Relaxed point defects in Ba8Zn9Al2Si35 (R3)

Each is one defect in a periodic cell, named by the atoms that it adds and removes. Nearby atoms may have rearranged, and its site needn't be the most stable one. Unless it was free, the lattice is the bulk crystal's, which may come from another functional.

One Ba vacancy (Al2Ba7Si35Zn9), relaxed in r2SCAN:
53
Lattice="-7.4205 4.2842 6.0703 -7.4205 -4.2842 -6.0703 0 -8.5685 6.0703" pbc="T T T"
Ba -7.421 -4.284 -6.063
Si -6.573 -6.393 -3.486
Si -9.67 -3.964 -3.486
Si -6.018 -2.496 -3.486
Si -7.421 -4.284 -2.72
Ba -9.28 -7.565 -1.447
Ba -3.649 -4.254 -1.447
Ba -9.332 -1.033 -1.447
Si -6.589 -9.709 -1.088
Si -12.534 -2.293 -1.088
Si -3.139 -0.852 -1.088
Al -7.421 -4.284 -0.208
Si -5.96 -6.156 0.541
Si -9.772 -4.613 0.541
Si -6.529 -2.084 0.541
Si -9.673 -10.536 1.239
Si -7.436 -9.683 1.176
Si -0.88 -3.109 1.239
Si -12.088 -1.572 1.176
Si -2.738 -1.598 1.176
Si -11.708 0.792 1.239
Ba -3.675 -8.581 1.588
Zn -11.11 -8.546 1.586
Ba -13.014 -5.38 1.588
Zn -1.885 -5.349 1.586
Zn -9.266 1.042 1.586
Ba -5.573 1.108 1.588
Si -9.619 -6.539 1.944
Si -4.369 -5.061 1.944
Si -8.274 -1.253 1.944
Si -7.386 -7.413 1.96
Si -10.148 -2.75 1.96
Si -4.728 -2.689 1.96
Si -12.586 -8.911 3.582
Si -0.831 -6.445 3.582
Si -8.844 2.502 3.582
Si -6.572 -7.368 4.191
Si -10.018 -5.809 4.154
Si -4.801 -5.772 4.154
Si -10.516 -3.477 4.191
Si -5.174 -2.007 4.191
Si -7.442 -1.272 4.154
Zn -5.569 -9.61 4.589
Zn -12.958 -3.224 4.589
Zn -3.734 -0.018 4.589
Zn -2.809 -6.967 4.995
Zn -12.049 -6.937 4.995
Zn -7.403 1.051 4.995
Si -8.28 -6.477 5.604
Si -5.092 -3.932 5.604
Si -8.89 -2.444 5.604
Al -7.421 -4.284 6.382
Si -7.421 -4.284 8.893

One Zn vacancy (Al2Ba8Si35Zn8), relaxed in r2SCAN:
53
Lattice="-7.4205 4.2842 6.0703 -7.4205 -4.2842 -6.0703 0 -8.5685 6.0703" pbc="T T T"
Si -6.559 -6.364 -3.464
Si -9.671 -3.964 -3.494
Si -6.009 -2.475 -3.476
Si -7.42 -4.253 -2.754
Zn -5.55 -7.486 -1.488
Zn -5.55 -1.048 -1.469
Si -12.556 -2.302 -1.083
Si -3.118 -0.852 -1.074
Si -6.514 -9.704 -1.029
Al -7.438 -4.259 -0.307
Ba -14.815 -0.022 0.033
Si -6.018 -6.152 0.522
Si -9.769 -4.627 0.524
Si -6.536 -2.084 0.543
Si -9.676 -10.551 1.214
Si -7.439 -9.693 1.184
Si -12.102 -1.557 1.173
Si -2.678 -1.638 1.188
Si -0.821 -3.158 1.31
Si -11.701 0.798 1.26
Zn -11.14 -8.574 1.559
Ba -3.653 -8.532 1.572
Ba -13.02 -5.339 1.616
Zn -9.265 1.094 1.579
Ba -5.578 1.11 1.614
Si -9.668 -6.591 1.93
Si -4.409 -5.096 1.892
Si -10.175 -2.729 1.916
Si -4.684 -2.698 1.944
Si -8.296 -1.186 1.925
Si -7.407 -7.45 1.963
Ba -7.447 -4.286 3.059
Si -12.575 -8.918 3.587
Si -8.825 2.522 3.581
Si -0.753 -6.407 3.701
Si -4.703 -5.807 4.131
Si -10.568 -3.501 4.138
Si -6.54 -7.384 4.2
Si -10.104 -5.867 4.157
Si -5.18 -1.978 4.182
Si -7.478 -1.199 4.176
Ba -9.365 -9.571 4.595
Ba -1.858 -3.325 4.61
Ba -11.026 0.047 4.644
Zn -3.732 -0.011 4.576
Zn -12.047 -6.991 5.029
Zn -2.761 -6.985 4.977
Zn -7.428 1.066 5.045
Si -8.943 -2.479 5.531
Si -8.279 -6.436 5.585
Si -5.11 -3.943 5.579
Al -7.44 -4.233 6.463
Si -7.403 -4.234 8.928

One Al vacancy (AlBa8Si35Zn9), relaxed in r2SCAN:
53
Lattice="-7.4205 4.2842 6.0703 -7.4205 -4.2842 -6.0703 0 -8.5685 6.0703" pbc="T T T"
Ba -7.421 -4.284 -5.997
Si -6.544 -6.393 -3.481
Si -9.685 -3.989 -3.481
Si -6.033 -2.471 -3.481
Si -7.421 -4.284 -2.732
Ba -9.231 -7.531 -1.49
Zn -5.546 -7.503 -1.48
Zn -11.145 -4.298 -1.48
Ba -3.704 -4.229 -1.49
Ba -9.327 -1.093 -1.49
Zn -5.57 -1.051 -1.48
Si -6.583 -9.692 -1.088
Si -12.523 -2.306 -1.088
Si -3.156 -0.854 -1.088
Al -7.421 -4.284 -0.275
Si -5.976 -6.162 0.541
Si -9.769 -4.597 0.541
Si -6.517 -2.094 0.541
Si -9.7 -10.554 1.241
Si -7.465 -9.695 1.16
Si -0.851 -3.123 1.241
Si -2.713 -1.617 1.16
Si -12.084 -1.54 1.16
Si -11.711 0.824 1.241
Zn -11.162 -8.563 1.577
Zn -1.844 -5.385 1.577
Zn -9.256 1.096 1.577
Si -7.425 -7.439 1.947
Si -9.689 -6.554 1.929
Si -4.321 -5.114 1.929
Si -10.151 -2.703 1.947
Si -4.686 -2.711 1.947
Si -8.252 -1.185 1.929
Ba -7.421 -4.284 3.112
Si -12.603 -8.907 3.604
Si -0.826 -6.461 3.604
Si -8.833 2.515 3.604
Si -6.61 -7.391 4.205
Si -10.109 -5.833 4.165
Si -4.735 -5.839 4.165
Si -10.516 -3.433 4.205
Si -5.135 -2.029 4.205
Si -7.417 -1.181 4.165
Zn -2.779 -6.996 5.014
Zn -12.09 -6.948 5.014
Zn -7.393 1.092 5.014
Si -8.326 -6.43 5.591
Si -5.109 -3.995 5.591
Si -8.826 -2.427 5.591
Ba -5.63 -7.351 7.6
Ba -10.972 -4.301 7.6
Ba -5.659 -1.2 7.6
Si -7.421 -4.284 9.027

One Si vacancy (Al2Ba8Si34Zn9), relaxed in r2SCAN:
53
Lattice="-7.4205 4.2842 6.0703 -7.4205 -4.2842 -6.0703 0 -8.5685 6.0703" pbc="T T T"
Si -6.566 -6.402 -3.476
Si -6.019 -2.502 -3.48
Si -9.676 -4.025 -3.446
Si -7.414 -4.293 -2.757
Zn -5.575 -1.075 -1.463
Zn -11.128 -4.308 -1.449
Ba -9.384 -1.046 -1.421
Si -6.644 -9.712 -1.097
Si -12.491 -2.296 -1.051
Si -3.149 -0.866 -1.046
Al -7.398 -4.257 -0.301
Si -5.955 -6.132 0.517
Si -9.734 -4.596 0.542
Si -6.534 -2.063 0.565
Si -7.461 -9.724 1.177
Si -0.86 -3.102 1.202
Si -12.093 -1.602 1.177
Si -2.716 -1.618 1.18
Si -9.696 -10.588 1.316
Zn -10.942 -8.517 1.303
Si -11.719 0.771 1.269
Zn -1.845 -5.354 1.544
Zn -9.281 1.049 1.549
Ba -3.759 -8.473 1.778
Ba -5.642 1.231 1.798
Si -7.365 -7.459 1.926
Si -9.607 -6.569 1.891
Si -4.3 -5.072 1.927
Si -10.161 -2.748 1.987
Si -4.697 -2.679 1.959
Si -8.297 -1.195 1.952
Ba -7.408 -4.299 3.073
Si -0.913 -6.429 3.601
Si -8.912 2.513 3.559
Si -10.077 -5.933 4.128
Si -6.533 -7.419 4.173
Si -4.7 -5.851 4.158
Si -10.542 -3.551 4.221
Si -5.169 -1.97 4.193
Si -7.443 -1.172 4.169
Ba -1.834 -3.243 4.49
Zn -12.973 -3.253 4.593
Ba -11.001 0.011 4.595
Zn -7.366 1.111 4.984
Zn -2.788 -6.994 5.089
Zn -12.061 -6.765 5.147
Si -5.095 -3.962 5.55
Si -8.261 -6.507 5.567
Si -8.851 -2.48 5.594
Al -7.393 -4.338 6.44
Ba -5.612 -0.991 7.57
Si -7.695 -4.251 8.849
Ba -7.388 -4.3 12.112
